Relaxed structures from a DFT study of B2H6 adsorbed on α-cristobalite SiO2(101) with 2.4 OSiMe3 and 2.4 OH per nm²

They can include metastable forms and reference structures, such as a clean host or a free molecule. Learned potentials proposed many of the starting structures, and made any amorphous part.

A slab (B2C12H54O64Si36), relaxed in r2SCAN+rVV10 with the first 40 atoms held:
168
Lattice="12.8567 0 0 -2.0524 12.6918 0 0 0 33" pbc="T T F"
H 7.08 2.814 5
H 3.353 5.987 5
H -0.375 9.16 5
H 8.755 12.333 5
H 1.73 0.184 5.474
H 10.859 3.357 5.474
H 7.132 6.53 5.474
H 3.405 9.703 5.474
O 5.86 1.102 6.332
O 2.133 4.275 6.332
O 11.262 7.448 6.332
O 7.535 10.621 6.332
Si 6.589 2.542 6.355
Si 2.862 5.715 6.355
Si -0.866 8.888 6.355
Si 8.264 12.061 6.355
Si 2.254 0.294 6.843
O 9.267 0.518 6.773
Si 11.383 3.467 6.843
O 5.539 3.691 6.773
Si 7.656 6.64 6.843
O 1.812 6.864 6.773
Si 3.929 9.813 6.843
O 10.941 10.037 6.773
O 0 2.816 6.898
O 9.129 5.989 6.898
O 5.402 9.162 6.898
O 1.675 12.335 6.898
Si 5.232 0.017 7.345
O 2.383 1.84 7.29
Si 1.505 3.19 7.345
O 11.512 5.013 7.29
Si 10.634 6.363 7.345
O 7.785 8.186 7.29
Si 6.907 9.536 7.345
O 4.058 11.358 7.29
O 7.806 2.577 7.414
O 4.078 5.75 7.414
O 0.351 8.923 7.414
O 9.48 12.096 7.414
Si 9.104 1.722 7.834
Si 5.377 4.892 7.846
Si 1.649 8.068 7.839
O 10.411 2.671 7.866
O 6.681 5.846 7.866
O 2.957 9.016 7.865
Si 10.778 11.235 7.853
O -0.775 12.191 7.866
O 5.276 0.633 8.837
O 10.674 7.007 8.826
O 6.938 10.154 8.845
O 1.518 3.795 8.854
O 8.885 1.119 9.308
O 5.189 4.295 9.333
O 1.434 7.476 9.321
O 10.591 10.635 9.341
O 9.635 5.061 10.212
Si 4.842 0.194 10.328
O 0.502 1.893 10.338
Si 10.257 6.551 10.316
O 5.875 8.228 10.251
Si 6.512 9.711 10.34
O 2.118 11.416 10.252
Si 1.136 3.379 10.37
O 11.107 0.571 10.643
Si 9.61 1.156 10.745
O 7.394 3.772 10.721
O 3.642 6.92 10.664
Si 5.882 4.328 10.793
Si 2.151 7.522 10.764
O -0.103 10.087 10.787
Si -1.613 10.657 10.824
O 3.744 1.231 10.892
O 9.136 7.549 10.909
O 5.405 10.722 10.947
O 0.038 4.388 11
O 6.124 0.24 11.304
Si 12.555 0.87 11.301
O 9.702 2.665 11.325
O 2.437 3.448 11.323
Si 8.894 4.062 11.251
O 11.547 6.611 11.279
Si 5.111 7.224 11.265
O 2.238 9.031 11.347
O 7.777 9.748 11.338
Si 1.397 10.413 11.303
O 5.935 5.839 11.379
O -1.547 12.17 11.403
O 8.74 0.237 11.734
O 5.025 3.392 11.781
O 1.29 6.609 11.767
O 10.353 9.73 11.797
Si 5.324 12.067 11.847
Si 3.659 2.528 11.853
Si -0.075 5.752 11.868
Si 9.003 8.844 11.878
O 12.427 1.449 12.816
O 8.937 4.669 12.754
O 5.053 7.829 12.77
O 1.437 11.013 12.809
H 12.078 2.339 12.927
H 8.47 5.491 12.927
H 4.658 8.698 12.897
H 0.933 11.809 13.005
O 3.421 2.036 13.362
O -0.308 5.433 13.425
O 8.738 8.346 13.375
O 5.145 11.708 13.403
H -0.017 8.542 13.505
H 7.675 2.154 13.605
H 11.148 8.222 13.895
H 5.994 1.757 13.962
H 3.928 5.02 14.142
H 9.902 0.398 14.246
H 10.721 11.07 14.25
H 6.815 6.046 14.26
C -0.691 8.153 14.275
H 6.387 9.864 14.29
C 7.011 1.711 14.353
H 1.014 3.75 14.37
H -0.564 12.422 14.394
H 2.243 6.86 14.527
H 5.298 4.047 14.674
Si 5.474 12.654 14.742
Si -0.179 6.433 14.76
Si 3.225 2.74 14.86
C 4.256 4.292 14.888
Si 8.052 8.102 14.865
B -1.517 11.882 14.857
H 0.873 2.104 14.979
H 8.363 5.601 15.02
C 7.543 6.319 15.03
C 1.412 3.044 15.099
H -0.609 8.825 15.133
C 6.541 9.159 15.106
C 7.306 12.662 15.092
H 7.065 2.345 15.242
H 5.645 8.542 15.184
H 12.558 0.098 15.32
C 1.584 6.555 15.344
H 7.717 11.671 15.289
H 10.559 5.588 15.719
H 1.971 5.63 15.764
H 3.434 11.836 15.846
H 4.221 4.785 15.863
H 3.361 0.555 16.008
H 9.565 0.593 15.968
H 7.027 6.204 15.989
H 6.639 9.733 16.029
H -1.193 11.373 16.032
H 1.203 3.427 16.1
C 11.597 5.645 16.053
H 1.647 7.327 16.117
H 9.609 9.601 16.052
C 4.484 11.918 16.133
H 4.888 1.43 16.162
C 3.805 1.542 16.156
H 11.937 4.625 16.244
H 10.187 7.936 16.155
C 9.296 8.561 16.169
H 4.837 10.918 16.381
B -1.975 12.321 16.487
H 11.621 6.19 17
H 9.939 11.812 17.003
H 4.539 12.53 17.037
H 0.731 0.443 17.056
H 3.498 1.893 17.145
H 8.833 8.465 17.156

A slab (B2C12H54O64Si36), relaxed in r2SCAN+rVV10 with the first 40 atoms held:
168
Lattice="12.8567 0 0 -2.0524 12.6918 0 0 0 33" pbc="T T F"
H 7.08 2.814 5
H 3.353 5.987 5
H -0.375 9.16 5
H 8.755 12.333 5
H 1.73 0.184 5.474
H 10.859 3.357 5.474
H 7.132 6.53 5.474
H 3.405 9.703 5.474
O 5.86 1.102 6.332
O 2.133 4.275 6.332
O 11.262 7.448 6.332
O 7.535 10.621 6.332
Si 6.589 2.542 6.355
Si 2.862 5.715 6.355
Si -0.866 8.888 6.355
Si 8.264 12.061 6.355
Si 2.254 0.294 6.843
O 9.267 0.518 6.773
Si 11.383 3.467 6.843
O 5.539 3.691 6.773
Si 7.656 6.64 6.843
O 1.812 6.864 6.773
Si 3.929 9.813 6.843
O 10.941 10.037 6.773
O 0 2.816 6.898
O 9.129 5.989 6.898
O 5.402 9.162 6.898
O 1.675 12.335 6.898
Si 5.232 0.017 7.345
O 2.383 1.84 7.29
Si 1.505 3.19 7.345
O 11.512 5.013 7.29
Si 10.634 6.363 7.345
O 7.785 8.186 7.29
Si 6.907 9.536 7.345
O 4.058 11.358 7.29
O 7.806 2.577 7.414
O 4.078 5.75 7.414
O 0.351 8.923 7.414
O 9.48 12.096 7.414
Si 9.103 1.719 7.842
Si 5.376 4.891 7.847
Si 1.648 8.072 7.832
O 10.409 2.671 7.867
O 6.682 5.842 7.866
O 2.958 9.015 7.865
Si 10.777 11.235 7.853
O -0.774 12.19 7.865
O 5.291 0.636 8.837
O 10.676 6.984 8.836
O 6.982 10.157 8.834
O 1.49 3.798 8.858
O 8.888 1.119 9.322
O 5.167 4.299 9.334
O 1.41 7.496 9.313
O 10.585 10.637 9.341
O 5.906 8.213 10.211
O 2.077 11.419 10.195
Si 4.821 0.185 10.313
O 0.426 1.917 10.325
O 9.609 5.077 10.28
Si 10.253 6.562 10.333
Si 6.52 9.705 10.31
Si 1.091 3.388 10.376
O 3.638 6.959 10.602
O 11.061 0.57 10.738
O 7.355 3.784 10.726
Si 2.145 7.548 10.742
Si 9.559 1.151 10.789
Si 5.842 4.336 10.802
O -0.123 10.086 10.8
Si -1.624 10.68 10.825
O 5.381 10.723 10.831
O 3.724 1.229 10.869
O 9.143 7.593 10.89
O 0.018 4.406 11.044
Si 5.098 7.247 11.23
O 6.068 0.19 11.338
Si 12.535 0.887 11.328
O 2.399 3.431 11.323
Si 8.843 4.068 11.289
O 11.534 6.626 11.308
O 2.221 9.051 11.345
Si 1.382 10.434 11.281
O 9.634 2.663 11.367
O 5.885 5.846 11.39
O 7.748 9.764 11.351
O -1.536 12.199 11.378
O 1.302 6.617 11.736
O 8.667 0.228 11.761
Si 3.625 2.516 11.843
O 4.984 3.392 11.786
O 10.325 9.786 11.816
Si 5.284 12.001 11.819
Si -0.072 5.784 11.894
Si 8.993 8.873 11.874
O 5.002 7.897 12.71
O 12.497 1.449 12.846
O 8.833 4.663 12.802
H 4.651 8.788 12.811
O 1.446 11.091 12.765
H 8.512 5.561 12.928
H 1.071 11.969 12.889
H 11.977 2.234 13.045
H 0.079 8.655 13.232
O 3.381 1.988 13.341
O 5.108 11.455 13.321
O 8.725 8.336 13.357
O -0.252 5.569 13.481
H 7.531 1.792 13.849
H 11.34 8.357 13.904
H 5.813 1.417 13.993
H 2.545 6.884 14.056
C -0.451 8.343 14.134
H 9.889 2.039 14.212
H 4.148 4.854 14.294
H 1.064 3.793 14.359
C 6.78 1.322 14.489
H 11.229 3.586 14.566
H 6.23 9.515 14.613
Si 0.14 6.67 14.687
H 7.628 12.358 14.725
H 5.405 3.742 14.826
Si 5.162 12.23 14.798
Si 3.207 2.626 14.872
B 10.32 2.899 14.908
H -0.256 9.105 14.894
C 4.381 4.068 15.017
H 7.691 5.818 15.048
H 9.45 6.002 15.036
C 1.977 6.735 14.976
H 5.878 7.831 14.965
Si 8.312 8.212 14.955
H 0.809 2.199 15.062
C 1.43 3.096 15.114
C 6.531 8.664 15.223
H 9.329 3.66 15.313
H 6.748 1.891 15.421
C 8.521 6.422 15.425
H 2.944 11.344 15.409
H 2.344 5.832 15.462
H 9.54 10.297 15.5
C 6.887 12.134 15.497
H 2.198 7.578 15.639
H 3.02 0.388 15.894
H 7.118 11.158 15.92
C 3.936 11.327 15.865
H 4.346 4.514 16.014
H 10.444 8.882 16.038
C 9.444 9.307 15.951
H 4.239 10.281 15.964
H 4.65 1.021 16.134
C 3.597 1.292 16.107
H 10.599 2.374 16.088
H 1.286 3.553 16.096
H 9.056 0.185 16.29
C -0.671 6.127 16.27
H 11.103 6.233 16.264
H 6.365 8.919 16.274
B 9.633 3.164 16.489
H -0.442 5.083 16.491
H 8.534 6.308 16.512
H 8.723 2.495 16.863
H 3.862 11.751 16.868
H 9.049 9.438 16.962
H 3.313 1.629 17.107
H -0.283 6.734 17.094
H 10.088 4.019 17.176

A slab (B2C12H54O64Si36), relaxed in r2SCAN+rVV10 with the first 40 atoms held:
168
Lattice="12.8567 0 0 -2.0524 12.6918 0 0 0 33" pbc="T T F"
H 7.08 2.814 5
H 3.353 5.987 5
H -0.375 9.16 5
H 8.755 12.333 5
H 1.73 0.184 5.474
H 10.859 3.357 5.474
H 7.132 6.53 5.474
H 3.405 9.703 5.474
O 5.86 1.102 6.332
O 2.133 4.275 6.332
O 11.262 7.448 6.332
O 7.535 10.621 6.332
Si 6.589 2.542 6.355
Si 2.862 5.715 6.355
Si -0.866 8.888 6.355
Si 8.264 12.061 6.355
Si 2.254 0.294 6.843
O 9.267 0.518 6.773
Si 11.383 3.467 6.843
O 5.539 3.691 6.773
Si 7.656 6.64 6.843
O 1.812 6.864 6.773
Si 3.929 9.813 6.843
O 10.941 10.037 6.773
O 0 2.816 6.898
O 9.129 5.989 6.898
O 5.402 9.162 6.898
O 1.675 12.335 6.898
Si 5.232 0.017 7.345
O 2.383 1.84 7.29
Si 1.505 3.19 7.345
O 11.512 5.013 7.29
Si 10.634 6.363 7.345
O 7.785 8.186 7.29
Si 6.907 9.536 7.345
O 4.058 11.358 7.29
O 7.806 2.577 7.414
O 4.078 5.75 7.414
O 0.351 8.923 7.414
O 9.48 12.096 7.414
Si 9.104 1.725 7.83
Si 5.376 4.891 7.849
Si 1.647 8.067 7.842
O 10.412 2.671 7.865
O 6.681 5.844 7.866
O 2.956 9.014 7.867
Si 10.777 11.235 7.853
O -0.773 12.187 7.866
O 5.285 0.631 8.835
O 1.563 3.808 8.841
O 10.693 6.992 8.833
O 6.907 10.138 8.858
O 8.872 1.136 9.305
O 5.176 4.298 9.337
O 1.415 7.485 9.328
O 10.574 10.644 9.343
O 0.494 1.876 10.235
O 9.548 5.081 10.184
Si 4.835 0.199 10.321
Si 1.12 3.363 10.328
Si 10.226 6.546 10.312
O 5.818 8.251 10.302
O 2.118 11.415 10.258
Si 6.48 9.724 10.366
O 11.091 0.598 10.629
Si 9.599 1.19 10.739
O 3.586 6.924 10.712
O 7.341 3.762 10.776
Si 5.834 4.337 10.814
Si 2.089 7.518 10.792
O -0.125 10.11 10.779
Si -1.635 10.679 10.827
O 3.723 1.239 10.853
O -0.002 4.381 10.886
O 9.129 7.588 10.867
O 5.397 10.754 10.991
O 6.097 0.259 11.319
Si 12.55 0.902 11.255
O 9.686 2.702 11.317
Si 8.851 4.084 11.255
O 11.476 6.548 11.331
Si 5.056 7.234 11.306
Si 1.369 10.428 11.305
O 2.368 3.418 11.35
O 5.895 5.853 11.387
O 2.171 9.026 11.388
O 7.757 9.757 11.352
O -1.57 12.194 11.4
O 8.726 0.279 11.723
Si 3.612 2.509 11.848
O 4.951 3.414 11.797
Si -0.117 5.679 11.847
O 1.214 6.595 11.775
O 10.337 9.757 11.812
Si 8.995 8.855 11.868
Si 5.314 12.113 11.871
O 12.464 1.553 12.735
O 8.921 4.72 12.746
H 12.117 2.446 12.827
O 4.997 7.817 12.818
O 1.383 11.071 12.8
H 8.403 5.511 12.922
H 1.121 11.994 12.899
H 4.388 8.536 13.02
O 3.377 1.937 13.332
H 7.603 2.321 13.416
O -0.304 5.184 13.364
O 8.752 8.312 13.356
O 5.163 11.855 13.451
H -0.073 8.165 13.728
H 11.042 7.912 13.867
H 6.015 1.87 14.026
H 6.564 6.22 14.024
H 6.204 9.711 14.108
H 9.978 1.161 14.223
H 3.486 4.885 14.241
H 2.343 8.416 14.248
H 8.011 12.101 14.211
C 7.077 1.893 14.272
C -0.864 7.781 14.381
H 0.767 3.227 14.565
H 3.66 9.985 14.577
Si 7.737 0.193 14.666
C 9.608 0.261 14.719
H 4.988 4.104 14.736
Si -0.502 6.007 14.805
Si 7.982 8.114 14.812
Si 3.122 2.511 14.877
C 7.207 6.42 14.883
B 2.716 9.339 14.897
H 0.879 1.524 14.993
C 3.923 4.191 14.964
H 7.934 5.613 14.988
C 6.709 9.44 15.032
H 7.221 2.581 15.111
H 10.085 5.075 15.113
H 1.696 10.134 15.133
C 1.294 2.513 15.198
H 1.902 6.381 15.268
H -0.873 8.408 15.274
H 7.18 10.338 15.434
H 9.977 0.273 15.748
C 11.011 5.074 15.69
H 5.947 9.118 15.746
H 3.66 0.291 15.819
H 11.326 4.032 15.797
C 1.056 5.973 15.821
H 6.56 6.376 15.765
H 3.825 4.641 15.955
C 3.916 1.325 16.066
H 5.001 1.409 16.077
H 2.878 8.932 16.145
H 9.733 9.258 16.13
H 1.084 2.756 16.243
H 1.32 4.975 16.165
H 9.949 7.508 16.235
C 9.208 8.303 16.199
H 3.932 12.029 16.195
C 4.995 12.253 16.274
B 1.878 9.745 16.373
H 5.503 11.348 16.608
H 10.807 5.461 16.69
H 0.907 6.604 16.702
H 0.936 9.106 16.714
H 2.263 10.663 17.023
H 7.171 0.319 17.053
H 3.557 1.513 17.081
H 8.662 8.295 17.147

A slab (C12H48O64Si36), relaxed in r2SCAN+rVV10 with the first 40 atoms held:
160
Lattice="12.8567 0 0 -2.0524 12.6918 0 0 0 29" pbc="T T F"
H 7.08 2.814 5
H 3.353 5.987 5
H -0.375 9.16 5
H 8.755 12.333 5
H 1.73 0.184 5.474
H 10.859 3.357 5.474
H 7.132 6.53 5.474
H 3.405 9.703 5.474
O 5.86 1.102 6.332
O 2.133 4.275 6.332
O 11.262 7.448 6.332
O 7.535 10.621 6.332
Si 6.589 2.542 6.355
Si 2.862 5.715 6.355
Si -0.866 8.888 6.355
Si 8.264 12.061 6.355
Si 2.254 0.294 6.843
O 9.267 0.518 6.773
Si 11.383 3.467 6.843
O 5.539 3.691 6.773
Si 7.656 6.64 6.843
O 1.812 6.864 6.773
Si 3.929 9.813 6.843
O 10.941 10.037 6.773
O 0 2.816 6.898
O 9.129 5.989 6.898
O 5.402 9.162 6.898
O 1.675 12.335 6.898
Si 5.232 0.017 7.345
O 2.383 1.84 7.29
Si 1.505 3.19 7.345
O 11.512 5.013 7.29
Si 10.634 6.363 7.345
O 7.785 8.186 7.29
Si 6.907 9.536 7.345
O 4.058 11.358 7.29
O 7.806 2.577 7.414
O 4.078 5.75 7.414
O 0.351 8.923 7.414
O 9.48 12.096 7.414
Si 9.104 1.722 7.834
Si 5.377 4.891 7.847
Si 1.649 8.069 7.839
O 10.411 2.671 7.866
O 6.681 5.845 7.866
O 2.957 9.015 7.865
Si 10.778 11.235 7.854
O -0.774 12.19 7.865
O 5.281 0.633 8.837
O 1.522 3.802 8.85
O 10.678 7 8.828
O 6.935 10.15 8.847
O 8.881 1.122 9.309
O 5.18 4.294 9.333
O 1.43 7.486 9.324
O 10.585 10.64 9.344
O 9.601 5.07 10.214
O 2.117 11.406 10.238
Si 4.836 0.186 10.322
O 0.483 1.887 10.296
Si 10.246 6.551 10.315
O 5.872 8.227 10.261
Si 6.506 9.712 10.342
Si 1.12 3.371 10.357
O 11.092 0.574 10.655
O 7.372 3.764 10.735
O 3.63 6.934 10.676
Si 9.597 1.163 10.75
Si 5.861 4.323 10.799
Si 2.134 7.525 10.774
O -0.113 10.096 10.789
Si -1.622 10.669 10.828
O 3.73 1.218 10.88
O 9.136 7.571 10.892
O 5.398 10.725 10.944
O 0.018 4.378 10.983
O 6.106 0.232 11.315
Si 12.548 0.883 11.291
O 9.687 2.674 11.327
O 2.41 3.429 11.326
Si 8.872 4.067 11.257
O 11.527 6.595 11.291
Si 5.101 7.226 11.275
O 7.768 9.758 11.343
Si 1.387 10.423 11.303
O 5.912 5.833 11.387
O 2.207 9.029 11.374
O -1.553 12.182 11.404
O 8.721 0.248 11.736
Si 3.636 2.511 11.847
O 4.995 3.384 11.781
O 1.274 6.595 11.76
O 10.342 9.75 11.81
Si -0.089 5.734 11.865
Si 8.998 8.854 11.874
Si 5.314 12.066 11.85
O 12.449 1.489 12.792
O 8.914 4.677 12.758
O 5.048 7.83 12.78
O 1.425 11.06 12.795
H 12.07 2.366 12.905
H 8.457 5.507 12.926
H 4.666 8.704 12.908
H 1.072 11.947 12.923
O 3.391 1.993 13.349
O -0.309 5.398 13.422
O 8.729 8.33 13.362
O 5.143 11.699 13.405
H 0.013 8.483 13.452
H 7.667 2.146 13.624
H 11.175 8.198 13.85
H 5.983 1.738 13.959
H 3.861 4.962 14.168
C -0.665 8.129 14.234
H 9.904 0.36 14.261
H 6.404 9.881 14.317
C 6.997 1.696 14.362
H 0.926 3.608 14.405
H 6.847 6.056 14.385
H 2.251 6.805 14.555
H 5.24 3.995 14.687
Si -0.182 6.409 14.75
Si 5.466 12.641 14.75
Si 3.183 2.667 14.86
C 4.197 4.23 14.907
Si 8.087 8.132 14.877
H 0.843 1.968 15.048
C 1.365 2.924 15.132
H 8.439 5.634 15.056
C 7.615 6.346 15.11
H -0.572 8.826 15.07
C 6.553 9.155 15.116
C 7.294 12.655 15.113
H 5.666 8.522 15.156
H 7.036 2.327 15.255
C 1.574 6.499 15.356
H 7.697 11.67 15.35
H 10.535 5.619 15.717
H 1.935 5.558 15.766
H 3.43 11.788 15.843
H 4.16 4.712 15.886
H 9.68 9.699 15.931
H 3.344 0.465 15.973
H 9.546 0.618 15.967
C 11.575 5.651 16.044
H 4.866 1.347 16.128
C 3.784 1.453 16.131
H 1.179 3.324 16.133
H 7.157 6.238 16.099
H 1.638 7.254 16.145
H 10.24 8.04 16.142
C 9.355 8.674 16.128
H 6.622 9.703 16.057
C 4.476 11.894 16.136
H 11.89 4.623 16.238
H 4.848 10.902 16.391
H 11.618 6.199 16.989
H 4.513 12.51 17.037
H 3.484 1.789 17.128
H 8.91 8.651 17.126
